Relaxed structures: amorphous Ge25Sb20S40Te15

A learned potential made each cell by melting and quenching, and DFT then relaxed it at 0 K.

A cell of the glass, with its volume free (25 Ge, 40 S, 20 Sb and 15 Te atoms), relaxed in r2SCAN+rVV10:
100
Lattice="14.1904 0 0 0 14.1904 0 0 0 14.1904" pbc="T T T"
Ge 13.567 11.034 0.14
S 9.822 9.945 0.219
Ge 14.053 3.158 0.31
S 3.008 10.214 0.414
S 2.051 2.562 0.549
Sb 8.689 3.961 0.548
S 10.793 13.401 0.56
Ge 0.156 5.764 0.721
Sb 0.946 8.902 0.732
Ge 2.483 4.75 1.038
Ge 2.535 12.308 0.976
S 0.367 12.878 0.967
Te 6.965 7.926 1.074
Ge 11.354 11.32 1.165
Sb 6.466 5.311 1.898
Te 7.613 1.792 1.982
Sb 9.578 8.201 2.003
Te 12.095 2.435 2.055
S 7.735 12.251 2.256
Sb 9.545 13.865 2.665
S 3.485 13.048 2.835
S 13.955 5.776 2.992
S 3.35 4.971 3.126
Te 10.21 5.025 3.786
Te 11.37 11.197 3.777
S 1.071 2.445 3.937
Te 4.623 9.361 3.947
Te 0.731 10.413 3.867
Sb 13.276 0.89 4.049
Sb 8.807 10.029 4.137
S 4.754 1.444 4.185
Ge 1.567 5.576 4.34
Ge 3.097 11.449 4.351
Ge 9.188 2.539 4.463
Ge 1.696 8.165 4.952
Ge 2.794 1.824 5.208
S 6.908 6.675 5.267
Ge 9.121 6.507 5.626
S 7.416 3.406 5.7
S 10.05 8.516 5.748
S 7.597 13.958 5.72
Ge 6.232 1.558 5.889
Te 13.396 7.371 6.045
Te 11.527 1.529 6.229
Sb 6.339 8.897 6.278
S 3.663 12.431 6.306
S 0.25 13.197 6.29
S 3.241 3.643 6.464
Ge 0.226 4.855 6.538
Ge 11.667 4.273 6.597
Ge 2.232 14.133 6.678
S 2.422 9.174 6.975
S 9.777 5.437 7.493
S 12.947 10.373 7.548
Te 10.037 11.864 7.473
Sb 4.26 7.446 7.832
S 6.223 11.599 7.851
Ge 7.862 13.209 7.88
S 5.447 1.224 7.954
Ge 3.63 2.533 8.35
Sb 0.33 8.592 8.349
Ge 14.081 12.137 8.253
S 1.203 5.5 8.649
S 8.207 8.293 8.57
S 2.097 0.913 8.712
S 8.954 2.461 8.759
S 12.245 3.523 9.027
Te 6.348 5.082 8.956
S 1.589 11.411 9.468
Sb 9.645 10.081 9.623
S 13.12 13.605 9.604
Sb 11.795 7.332 9.669
Ge 5.954 10.985 9.964
Sb 7.891 0.689 10.133
Ge 6.96 7.316 10.194
Ge 10.301 3.385 10.273
Sb 3.976 4.208 10.416
Sb 13.648 5.175 10.375
Sb 4.679 8.673 10.467
S 4.646 12.639 10.719
Ge 10.066 5.792 11.022
S 7.943 11.201 10.988
S 10.045 14.054 11.075
S 4.567 2.015 11.308
Sb 0.583 12.936 11.299
S 8.336 6.943 11.926
Te 1.025 8.032 12.149
Te 13.546 1.822 12.229
S 13.012 11.414 12.184
Sb 10.692 1.786 12.44
Sb 12.431 8.231 12.365
S 7.594 3.323 12.575
Ge 5.196 12.748 12.878
S 6.859 0.012 13.16
Te 11.491 5.656 13.262
Sb 5.585 2.243 13.557
S 3.353 13.755 13.667
Te 4.683 5.377 13.844
S 5.932 10.91 13.802
Ge 8.072 12.03 14.1

A cell of the glass, with its volume free (25 Ge, 40 S, 20 Sb and 15 Te atoms), relaxed in r2SCAN+rVV10:
100
Lattice="14.041 0 0 0 14.041 0 0 0 14.041" pbc="T T T"
Ge 2.124 5.947 0.184
S 10.904 11.495 0.343
Te 13.616 4.49 0.355
Te 5.367 6.47 0.942
S 7.13 2.162 1.187
S 4.587 13.606 1.159
S 7.872 12.041 1.318
Ge 6.621 8.7 1.493
Te 1.245 1.154 1.771
Ge 5.146 3.421 1.775
Ge 3.065 9.573 1.98
Sb 0.216 12.13 1.996
Te 10.128 4.239 2.192
Ge 3.787 1.366 2.332
Sb 11.834 6.525 2.417
Te 13.156 9.473 2.479
Te 10.236 0.281 2.655
Ge 0.181 3.464 2.851
S 2.089 7.741 2.871
Te 8.786 8.407 2.989
S 5.111 9.621 2.99
Sb 6.27 12.764 3.046
Ge 7.699 1.049 3.103
S 2.346 11.455 3.051
Ge 11.811 2.466 3.179
S 2.68 4.495 3.438
Sb 4.147 6.621 3.614
Ge 11.127 10.692 3.998
S 5.685 3.691 4.075
Sb 8.125 5.809 4.146
S 3.782 0.874 4.575
Ge 7.782 2.802 4.893
Ge 3.522 3.097 5.093
Te 8.319 11.791 5.229
S 12.437 12.322 5.177
Te 12.484 6.507 5.313
Sb 10.489 13.748 5.575
S 1.279 2.458 5.802
Te 11.374 2.759 5.777
S 0.533 9.181 5.917
S 6.462 6.563 5.985
Ge 11.478 9.012 6.011
Ge 1.717 11.179 6.069
Sb 10.066 5.426 6.331
S 2.056 6.189 6.438
Sb 7.171 8.778 6.592
Sb 6.351 13.396 6.708
S 7.546 1.49 6.807
S 9.539 8.052 6.937
Te 3.923 9.71 6.899
S 4.514 3.672 7.035
Ge 1.36 13.954 7.033
Ge 1.879 8.21 7.414
Sb 14.019 3.611 7.538
Ge 3.139 5.091 8.059
S 12.243 9.568 8.06
S 3.499 0.13 8.22
S 0.068 1.27 8.575
Te 7.453 4.669 8.702
S 10.697 13.603 8.653
Te 0.73 11.768 8.897
S 6.95 8.68 9.098
S 4.412 6.548 9.201
Ge 10.252 9.834 9.194
S 1.716 4.014 9.327
Te 7.132 12.46 9.261
S 1.103 7.991 9.55
Sb 3.544 12.051 9.551
Ge 8.855 0.399 9.794
S 5.505 1.959 9.853
Ge 8.044 6.926 9.927
S 10.292 7.281 9.997
Ge 9.197 3.046 10.13
Sb 12.653 14.016 10.122
Ge 2.897 7.261 10.749
Sb 3.323 1.391 10.811
S 11.558 10.92 10.986
Te 12.1 2.732 11.088
Sb 5.826 3.891 11.309
S 3.835 9.048 11.841
S 3.685 13.176 11.756
S 2.741 5.436 11.991
S 7.223 6.903 12.001
Sb 11.276 6.213 12.06
S 8.213 10.347 12.071
S 9.407 13.849 12.07
S 8.042 3.062 12.156
Ge 9.998 11.658 12.375
Sb 0.331 2.012 12.952
S 4.395 2.385 13.06
Sb 0.772 11.71 13.209
Ge 10.756 1.633 13.31
Sb 8.818 5.625 13.432
Ge 6.036 0.666 13.531
S 0.891 7.835 13.493
Ge 2.318 9.537 13.52
Sb 12.588 9.806 13.643
S 12.677 0.43 13.797
Sb 6.491 10.774 13.776
S 10.414 7.597 13.901

A cell of the glass, with its volume free (25 Ge, 40 S, 20 Sb and 15 Te atoms), relaxed in r2SCAN+rVV10:
100
Lattice="14.1588 0 0 0 14.1588 0 0 0 14.1588" pbc="T T T"
S 4.917 0.878 0.118
Sb 5.038 6.797 0.283
Te 0.846 2.812 0.423
Te 12.87 9.566 0.372
S 5.206 9.16 0.812
Ge 10.545 10.596 0.941
S 8.026 2.154 1.334
S 7.328 5.948 1.398
Ge 12.878 1.497 1.502
Te 1.889 7.02 1.653
S 11.418 3.299 1.936
Sb 3.607 12.359 1.909
S 4.663 3.915 2.135
Te 11.235 6.931 2.159
Sb 9.115 8.75 2.246
Te 10.781 12.98 2.152
S 7.457 11.633 2.337
Sb 0.808 4.634 2.542
Ge 6.359 2.591 2.746
Te 1.645 10.504 2.765
S 5.307 0.666 3.217
Sb 5.435 10.528 3.28
Ge 2.942 3.293 3.502
Ge 8.864 12.438 3.878
Ge 13.735 1.551 4.025
Sb 2.24 0.694 4.061
S 12.585 10.015 4.196
Sb 13.559 12.437 4.166
Sb 7.281 5.757 4.274
S 7.519 3.325 4.504
Sb 10.224 5.735 4.502
Ge 10.279 9.412 4.556
Te 3.761 7.292 4.849
S 8.295 0.092 5.062
S 14.109 6.934 5.224
Ge 6.067 14.043 5.158
S 5.218 12.04 5.373
Te 11.844 0.229 5.49
Te 13.742 3.694 5.52
S 3.715 3.772 5.617
Sb 2.209 10.408 5.594
S 9.387 11.142 5.632
Ge 14.036 9.074 5.76
S 10.263 7.73 5.986
S 0.782 12.404 6.218
Ge 3.261 1.666 6.419
Sb 1.876 6.156 6.688
S 7.134 5.893 6.815
S 5.407 0.986 6.945
Ge 5.337 7.241 6.946
Te 10.395 3.931 7.249
S 5.867 9.351 7.26
S 12.769 9.39 7.608
Te 14.055 2.499 8.048
Ge 5.489 4.214 8.046
S 1.883 8.267 8.135
Ge 8.72 2.029 8.267
Sb 12.576 0.007 8.548
Ge 2.293 1.355 8.744
S 4.397 6.214 8.678
Ge 13.973 8.068 8.914
S 13.736 5.786 9.003
Ge 8.451 11.417 9.003
S 4.783 11.878 9.159
Ge 11.601 4.91 9.375
S 10.543 1.148 9.623
S 3.129 3.387 9.614
Sb 5.296 9.477 9.663
Te 11.165 11.473 9.816
Te 7.747 4.089 9.913
S 10.36 6.656 9.881
S 7.645 9.567 10.387
S 8.006 13.214 10.435
S 5.195 0.904 10.669
Ge 5.844 12.92 10.778
Ge 11.723 2.703 10.913
Ge 1.328 4.13 10.916
S 13.938 8.734 11.017
Sb 0.82 11.029 11.077
Te 13.61 0.885 11.377
Sb 11.193 7.811 11.962
S 2.53 5.627 12.14
S 5.75 7.355 12.157
Sb 10.921 12.832 12.269
Sb 3.467 1.359 12.391
Sb 6.532 3.924 12.409
S 2.394 13.292 12.385
S 2.562 9.902 12.471
S 10.333 2.435 12.683
S 5.773 11.8 12.732
Te 12.676 5.507 12.943
Ge 7.086 9.133 12.911
Ge 1.013 7.021 13.191
S 9.065 7.362 13.163
S 9.515 10.978 13.169
Sb 7.184 1.257 13.324
Ge 3.615 11.668 13.43
Sb 13.513 12.074 13.375
Ge 8.495 5.241 13.791
Ge 10.724 4.127 14.15

A cell of the glass, with its volume free (25 Ge, 40 S, 20 Sb and 15 Te atoms), relaxed in r2SCAN+rVV10:
100
Lattice="14.2801 0 0 0 14.2801 0 0 0 14.2801" pbc="T T T"
S 4.113 0.855 0.025
Te 6.916 11.991 0.232
Te 4.647 4.831 0.345
Ge 14.074 0.043 0.374
Te 8.483 5.818 0.446
Sb 3.375 7.351 0.389
S 10.531 10.576 0.961
S 13.702 4.664 1.165
Sb 13.131 7.07 1.221
S 1.312 13.155 1.523
Te 9.651 0.201 1.835
Ge 2.942 0.345 1.823
S 12.999 1.345 1.864
Ge 12.251 11.663 1.927
S 5.863 7.851 2.318
S 2.195 2.368 2.391
Sb 10.18 4.83 2.446
Ge 5.792 5.594 2.609
S 13.793 10.172 2.647
Ge 7.401 13.161 2.596
Te 1.954 7.011 2.88
S 11.251 6.99 2.91
S 6.104 2.296 3.081
Sb 8.432 10.663 3.059
Ge 0.285 1.842 3.438
S 4.055 13.545 3.43
Sb 11.377 13.408 3.765
Ge 7.998 5.38 3.975
S 13.928 3.736 4.337
Sb 3.723 5.312 4.31
Ge 4.853 1.083 4.476
Ge 6.183 8.172 4.533
Sb 8.082 1.891 4.623
S 10.191 11.431 4.622
S 8.269 7.409 4.895
Te 6.183 10.676 4.966
Sb 13.86 10.809 5.049
S 0.362 0.304 5.076
Ge 11.82 3.118 5.113
Sb 13.456 6.763 5.156
Sb 2.343 9.886 5.466
S 3.393 2.103 5.726
S 7.883 4.037 5.795
S 4.761 6.997 5.793
S 6.436 0.541 6.045
S 12.68 8.91 6.14
Ge 8.096 12.815 6.64
Sb 13.036 1.18 6.745
Te 1.454 5.915 6.707
Sb 3.268 12.364 6.694
Te 11.665 5.251 6.783
S 9.697 0.184 7.134
Ge 11.659 13.101 7.37
Ge 4.552 1.659 7.77
S 4.901 3.898 8.012
Te 9.583 10.332 8.033
Sb 1.86 8.754 8.158
Te 0.972 12.784 8.264
S 8.575 6.761 8.522
S 5.575 9.218 8.495
S 6.682 12.735 8.582
Te 0.475 2.168 8.887
Sb 14.209 5.072 8.883
Sb 13.669 10.126 8.916
Ge 7.187 10.663 9.114
Sb 3.539 10.886 9.119
Te 7.751 1.896 9.323
Ge 9.873 8.232 9.646
S 12.04 13.259 9.657
Ge 5.022 7.287 10.025
Te 12.369 7.64 9.988
Ge 9.995 12.344 10.211
Sb 5.842 3.725 10.272
S 2.236 5.215 10.274
Ge 7.762 5.627 10.291
Ge 1.627 7.583 11.012
S 9.706 4.811 11.108
S 7.257 10.693 11.34
Sb 2.174 12.494 11.331
Ge 13.103 1.755 11.364
S 5.227 14.025 11.375
Sb 7.677 0.137 11.493
S 3.703 8.506 11.461
Te 0.36 10.402 11.615
S 6.826 7.155 11.662
S 13.69 4.12 11.784
S 10.818 10.815 11.822
Sb 8.923 9.031 12.059
Ge 1.769 4.479 12.484
S 0.601 0.992 12.836
Ge 9.137 3.934 13.078
S 1.315 6.729 13.324
S 3.422 11.543 13.281
Ge 4.886 13.192 13.429
Te 7.273 2.225 13.452
S 11.765 6.649 13.452
Ge 12.48 4.574 13.618
S 11.022 2.877 13.711
Ge 10.142 12.379 13.729
S 12.786 12.557 14.133

A cell of the glass, with its volume free (25 Ge, 40 S, 20 Sb and 15 Te atoms), relaxed in r2SCAN+rVV10:
100
Lattice="14.1105 0 0 0 14.1105 0 0 0 14.1105" pbc="T T T"
S 9.689 10.745 0.267
Sb 2.872 7.964 0.527
Ge 0.102 1.762 1.009
S 4.121 1.975 0.955
Ge 7.519 9.852 1.034
S 12.348 12.845 1.027
S 1.301 3.745 1.101
Sb 4.044 11.938 1.176
S 10.19 5.224 1.298
S 12.089 2.249 1.429
Ge 14.038 5.536 1.73
Ge 10.107 12.586 1.821
Sb 7.185 1.554 2.122
Te 4.249 5.781 2.081
Ge 11.943 4.324 2.33
S 1.164 0.429 2.412
Te 4.521 9.402 2.374
Ge 12.881 10.193 2.381
Sb 9.576 8.666 2.594
S 6.654 13.299 2.736
Sb 3.196 3.192 2.789
Sb 8.169 5.411 2.877
Ge 13.509 13.233 2.903
Sb 1.116 7.287 3.401
S 12.93 8.089 3.536
S 0.386 11.383 3.561
S 9.12 1.489 3.703
Te 10.65 10.805 4.013
S 12.043 0.21 4.201
S 9.037 7.164 4.43
Ge 9.279 3.581 4.498
S 11.5 4.149 4.513
S 3.758 12.531 4.684
Ge 5.734 13.54 4.784
S 5.464 1.679 4.97
Te 5.803 5.408 4.972
S 0.793 5.913 5.396
S 6.024 9.622 5.539
S 1.775 1.156 5.758
Te 2.005 9.687 6.072
Ge 12.83 6.857 6.155
Ge 4.447 8.083 6.252
Ge 13.77 3.223 6.372
S 7.108 12.927 6.424
Ge 12.212 13.894 6.403
Ge 3.765 2.028 6.452
S 13.835 12.419 6.749
Sb 3.507 4.678 6.99
Te 8.996 3.629 7.11
Sb 3.527 11.891 7.057
S 10.394 12.891 7.167
Ge 6.931 5.206 7.273
Ge 6.687 10.837 7.342
Ge 1.507 13.607 7.257
S 12.37 1.655 7.543
Sb 9.061 9.36 7.604
S 12.543 4.98 7.714
Ge 0.283 8.37 7.685
S 4.512 0.811 8.204
S 1.432 3.47 8.18
Ge 7.318 7.406 8.452
S 5.098 8.165 8.623
S 5.325 4.383 8.666
Sb 9.817 0.557 8.889
S 1.867 7.174 8.927
S 13.592 10.042 9.03
S 1.089 0.26 9.34
Sb 0.015 4.942 9.612
Ge 5.649 10.228 9.693
S 9.908 10.255 9.779
Ge 3.086 1.15 9.937
S 3.012 10.512 9.937
Te 7.366 13.543 9.882
S 11.608 7.089 10.255
Ge 11.891 9.287 10.282
S 13.109 2.796 10.536
S 7.451 6.582 10.523
Te 9.334 3.388 10.685
Sb 1.845 8.515 10.997
Te 11.333 13.719 11.144
Te 3.033 3.425 11.216
Sb 1.723 12.182 11.409
Sb 8.109 8.597 11.832
Te 4.05 13.651 11.762
Sb 7.139 2.286 12.079
Ge 11.268 2.218 12.208
Te 4.194 7.467 12.194
S 12.552 10.131 12.249
Sb 8.704 12.636 12.224
Sb 10.272 6.786 12.345
Ge 0.426 3.222 12.363
S 0.319 0.992 13.074
Te 6.04 11.316 13.321
Te 13.756 6.56 13.454
S 6.682 4.197 13.596
Ge 4.393 4.086 13.796
Sb 8.901 0.889 13.951
Sb 11.702 8.642 14.03
Te 1.737 10.878 13.953
S 7.449 7.791 14.101

A cell of the glass, with its volume free (25 Ge, 40 S, 20 Sb and 15 Te atoms), relaxed in r2SCAN+rVV10:
100
Lattice="14.2171 0 0 0 14.2171 0 0 0 14.2171" pbc="T T T"
S 6.458 2.243 0.416
S 1.318 13.903 0.52
S 10.269 7.901 0.586
S 1.943 10.358 0.601
Ge 6.374 4.599 0.662
Ge 2.893 12.415 1.03
Ge 8.899 9.502 1.295
Ge 11.247 12.521 1.61
S 7.5 13.396 1.68
S 8.638 4.664 1.762
S 12.431 4.936 1.84
Ge 0.413 5.562 1.754
Sb 2.023 2.385 1.893
S 12.636 1.293 2.038
Ge 9.165 6.728 2.162
S 3.772 7.551 2.239
S 0.01 7.753 2.232
Ge 6.46 1.105 2.308
Ge 1.955 8.81 2.302
S 7.439 8.188 2.401
Ge 0.032 14.016 2.403
S 9.904 10.788 2.81
S 13.377 11.987 2.793
S 3.795 12.733 3.008
Ge 4.103 0.82 3.056
S 1.667 4.447 3.277
S 5.241 4.287 3.455
Sb 8.859 13.173 3.713
Te 8.314 1.95 3.949
Ge 11.782 5.237 3.968
S 10.272 6.898 4.093
S 1.021 0.479 4.204
S 2.214 9.739 4.312
Ge 3.909 8.195 4.424
Sb 7.225 4.548 4.758
S 11.001 3.373 4.879
S 6.985 12.637 5.211
S 4.186 1.095 5.287
Sb 14.142 12.333 5.335
Ge 3.819 3.55 5.359
Te 12.169 10.039 5.352
Sb 6.132 9.4 5.455
Te 13.675 5.776 5.636
S 3.092 6.461 5.678
S 12.532 14.032 5.97
Sb 6.692 0.605 6.355
S 6.673 7.16 6.375
Sb 10.757 12.473 6.746
Sb 12.557 3.493 6.909
Sb 13.827 8.771 7.246
Te 5.878 3.833 7.285
Sb 4.53 6.662 7.616
Sb 9.895 7.74 7.601
Te 4.351 9.827 7.633
Te 8.49 10.229 7.696
Te 1.537 3.267 7.914
Te 9.298 0.625 8.043
S 11.539 5.24 8.366
Te 0.456 11.246 8.392
Sb 1.793 0.501 8.509
Te 5.209 13.477 8.529
S 11.906 8.66 8.885
Ge 6.517 9.075 9.171
Sb 12.082 11.999 9.32
Te 1.137 6.783 9.508
Sb 7.784 12.939 9.669
Ge 13.567 14.207 9.659
Ge 8.828 6.923 10.013
Ge 5.376 1.676 10.106
S 12.321 1.834 10.095
Sb 9.856 4.408 10.055
Ge 1.977 3.664 10.608
Ge 12.876 7.084 10.612
Sb 6.275 6.417 10.894
Sb 2.848 1.081 11.126
S 6.233 10.522 11.106
Ge 9.612 1.361 11.212
S 2.64 10.181 11.193
Ge 13.66 3.299 11.252
S 9.566 8.721 11.26
Ge 1.486 8.302 11.589
S 14.156 13.208 11.649
S 10.298 13.359 11.716
Te 7.054 0.29 11.888
Te 6.942 4.002 12.045
S 13.603 8.674 12.156
Sb 11.644 4.893 12.251
Ge 7.722 9.314 12.33
Ge 12.252 13.308 12.817
S 6.634 7.537 13.072
Sb 4.154 10.058 13.126
S 2.681 7.255 13.173
S 14.194 2.353 13.29
Sb 1.225 5.223 13.373
S 4.293 12.51 13.519
Te 10.233 2.63 13.652
Te 3.452 3.629 13.933
S 8.031 10.805 13.946
Ge 12.385 1.27 14.027
S 12.112 11.416 13.994
